Relaxed surfaces of Tl4Sr5O7 (P21/m)

Miller indices refer to the conventional cell with roughly a = 15.0 Å, b = 3.6 Å, c = 12.5 Å, beta = 109.2°. A slab's termination, or an adsorbate's site, needn't be the most stable one. Unless it was free, the lattice is the bulk crystal's, which may come from another functional.

A (001) slab (14 O, 10 Sr and 8 Tl atoms), relaxed in r2SCAN:
32
Lattice="3.5897 0 0 0 15.1086 0 0 0 25.9641" pbc="T T F"
Tl 2.692 6.05 7.686
Tl 0.897 2.834 8.284
Tl 2.692 14.796 8.915
O 0.897 7.143 9.084
O 2.692 4.029 9.617
Tl 0.897 11.66 9.6
Sr 2.692 8.458 10.146
O 0.897 0.915 10.243
Sr 0.897 5.359 10.775
O 2.692 12.907 10.864
Sr 2.692 2.256 11.404
O 0.897 9.822 11.414
O 2.692 6.755 12.023
Sr 0.897 14.262 12.043
O 0.897 3.598 12.684
Sr 2.692 11.142 12.665
O 2.692 0.474 13.28
Sr 0.897 8.039 13.299
Sr 2.692 4.919 13.921
O 0.897 12.425 13.941
O 2.692 9.358 14.55
Sr 0.897 1.816 14.56
O 0.897 6.273 15.1
Sr 2.692 13.821 15.189
O 2.692 3.157 15.721
Sr 0.897 10.722 15.818
O 0.897 0.043 16.347
Tl 2.692 7.52 16.364
O 2.692 12.038 16.881
Tl 0.897 4.384 17.049
Tl 2.692 1.238 17.68
Tl 0.897 13.13 18.278
